Relaxed structures: I4/mmm Pt2Si(112) on F-43m BeS(110)

3 cells of Pt2Si(112) on 4 of BeS(110), with [1-31] along [1-10]; the film is strained by +0.9% and −2.6% in the plane and +1.1% along its normal. The learned potential PET-MAD placed the film on the substrate, for up to three pairs of terminations. DFT then relaxed up to 6 Å on each side of the interface, with the rest of the substrate held and the rest of the film rigid, and the same atoms of each slab alone.

The interface (44 Be, 36 Pt, 44 S and 18 Si atoms), relaxed in r2SCAN+rVV10:
142
Lattice="6.8798 0 0 0 9.7294 0 0 0 43.2" pbc="T T F"
S 1.717 3.59 6.795
S 5.157 3.59 6.795
S 1.717 8.455 6.795
S 5.157 8.455 6.795
Be 3.438 4.526 7.287
Be 6.877 4.526 7.287
Be 3.438 9.39 7.287
Be 6.877 9.39 7.287
Be 1.722 2.434 8.546
Be 5.162 2.434 8.546
Be 1.722 7.299 8.546
Be 5.162 7.299 8.546
S 0.002 1.22 8.603
S 3.441 1.22 8.603
S 0.002 6.085 8.603
S 3.441 6.085 8.603
S 1.72 3.641 10.301
S 5.16 3.641 10.301
Be 0.001 4.861 10.332
Be 3.441 4.861 10.332
S 1.72 8.506 10.301
S 5.16 8.506 10.301
Be 0.001 9.726 10.332
Be 3.441 9.726 10.332
S 0 1.216 12.025
S 3.44 1.216 12.025
Be 1.72 2.432 12.025
Be 5.16 2.432 12.025
S 0 6.081 12.025
S 3.44 6.081 12.025
Be 1.72 7.297 12.025
Be 5.16 7.297 12.025
Be 0 0 13.745
Be 3.44 0 13.745
S 1.72 3.649 13.745
S 5.16 3.649 13.745
Be 0 4.865 13.745
Be 3.44 4.865 13.745
S 1.72 8.513 13.745
S 5.16 8.513 13.745
S 0 1.216 15.465
S 3.44 1.216 15.465
Be 1.72 2.432 15.465
Be 5.16 2.432 15.465
S 0 6.081 15.465
S 3.44 6.081 15.465
Be 1.72 7.297 15.465
Be 5.16 7.297 15.465
Be 0 0 17.185
Be 3.44 0 17.185
S 1.72 3.649 17.185
S 5.16 3.649 17.185
Be 0 4.865 17.185
Be 3.44 4.865 17.185
S 1.72 8.513 17.185
S 5.16 8.513 17.185
S 0 1.216 18.905
S 3.44 1.216 18.905
Be 1.72 2.432 18.905
Be 5.16 2.432 18.905
S 0 6.081 18.905
S 3.44 6.081 18.905
Be 1.72 7.297 18.905
Be 5.16 7.297 18.905
S 1.726 3.655 20.624
S 5.162 3.653 20.604
Be 0 4.863 20.616
Be 3.447 4.873 20.634
S 1.72 8.505 20.609
S 5.161 8.525 20.612
Be 0.008 9.728 20.62
Be 3.435 9.727 20.623
S 0.008 1.244 22.341
S 3.444 1.225 22.337
Be 1.728 2.413 22.324
Be 5.146 2.403 22.275
S 6.857 6.093 22.332
Be 1.721 7.234 22.293
Be 5.155 7.311 22.322
S 3.466 6.088 22.356
Be 6.861 4.744 23.884
S 1.764 8.517 23.905
Be 0.058 9.631 23.914
S 5.123 3.595 23.971
S 1.749 3.739 23.974
S 5.215 8.56 23.989
Be 3.462 0.057 24.083
Be 3.448 4.928 24.129
Pt 5.546 2.559 26.152
Pt 0.911 4.346 26.195
Pt 5.57 7.5 26.174
Pt 0.883 9.138 26.218
Pt 3.166 0.938 26.256
Si 0.961 1.843 26.257
Si 5.499 5.076 26.326
Pt 3.292 5.922 26.26
Si 3.25 8.299 26.367
Si 4.387 1.836 28.177
Si 2.103 5.094 28.215
Si 6.668 8.329 28.217
Pt 6.672 1.049 28.257
Pt 2.094 2.666 28.272
Pt 4.393 4.248 28.324
Pt 6.677 5.899 28.27
Pt 2.082 7.526 28.323
Pt 4.401 9.13 28.343
Pt 3.241 1.057 30.299
Si 0.946 1.862 30.3
Pt 5.531 2.627 30.307
Pt 0.953 4.301 30.291
Si 5.537 5.071 30.32
Pt 3.233 5.892 30.309
Pt 5.548 7.507 30.308
Si 3.233 8.336 30.341
Pt 0.922 9.157 30.292
Pt 6.687 1.042 32.343
Pt 2.086 2.653 32.344
Pt 4.394 4.285 32.343
Pt 6.673 5.896 32.344
Pt 2.101 7.528 32.343
Pt 4.379 9.139 32.344
Si 4.386 1.85 32.355
Si 2.093 5.093 32.355
Si 6.679 8.336 32.355
Pt 3.255 1.019 34.351
Si 0.959 1.832 34.441
Pt 5.545 2.64 34.352
Pt 0.961 4.262 34.351
Si 5.546 5.075 34.441
Pt 3.252 5.883 34.352
Pt 5.548 7.506 34.351
Si 3.252 8.318 34.441
Pt 0.959 9.126 34.352
Pt 2.141 2.65 36.347
Pt 6.728 5.893 36.347
Pt 4.435 9.136 36.347
Pt 6.68 1 36.353
Pt 4.387 4.243 36.353
Pt 2.094 7.486 36.353
Si 4.409 1.823 36.452
Si 2.116 5.066 36.452
Si 6.702 8.309 36.452

The strained slab of I4/mmm Pt2Si(112) alone (36 Pt and 18 Si atoms), relaxed in r2SCAN+rVV10:
54
Lattice="6.8798 0 0 0 9.7294 0 0 0 24" pbc="T T F"
Si 0.954 1.849 6.819
Si 5.54 5.092 6.819
Si 3.247 8.336 6.819
Pt 3.212 1.01 6.966
Pt 5.575 2.688 6.966
Pt 0.918 4.253 6.966
Pt 3.282 5.932 6.965
Pt 5.505 7.496 6.966
Pt 0.989 9.175 6.966
Si 4.395 1.848 8.872
Si 2.101 5.092 8.872
Si 6.688 8.335 8.872
Pt 6.688 1.044 8.959
Pt 2.102 2.653 8.959
Pt 4.394 4.287 8.959
Pt 6.688 5.896 8.959
Pt 2.101 7.53 8.959
Pt 4.395 9.139 8.959
Pt 3.259 1.045 10.978
Si 0.956 1.846 10.955
Pt 5.532 2.649 10.977
Pt 0.966 4.288 10.978
Si 5.542 5.09 10.955
Pt 3.239 5.892 10.977
Pt 5.553 7.531 10.978
Si 3.249 8.333 10.955
Pt 0.945 9.135 10.977
Pt 6.697 1.039 13.01
Si 4.395 1.847 13.022
Pt 2.096 2.65 13.011
Pt 4.404 4.282 13.01
Si 2.102 5.09 13.022
Pt 6.682 5.893 13.011
Pt 2.111 7.525 13.01
Si 6.689 8.333 13.022
Pt 4.389 9.136 13.011
Pt 3.264 1.016 15.018
Pt 5.555 2.637 15.019
Pt 0.971 4.26 15.018
Pt 3.262 5.88 15.019
Pt 5.558 7.503 15.018
Pt 0.969 9.123 15.019
Si 0.969 1.829 15.107
Si 5.555 5.072 15.107
Si 3.262 8.316 15.107
Pt 6.69 0.997 17.019
Pt 2.151 2.647 17.014
Pt 4.397 4.24 17.019
Pt 6.738 5.89 17.014
Pt 2.104 7.483 17.019
Pt 4.444 9.133 17.014
Si 4.419 1.82 17.119
Si 2.126 5.063 17.119
Si 6.712 8.306 17.119
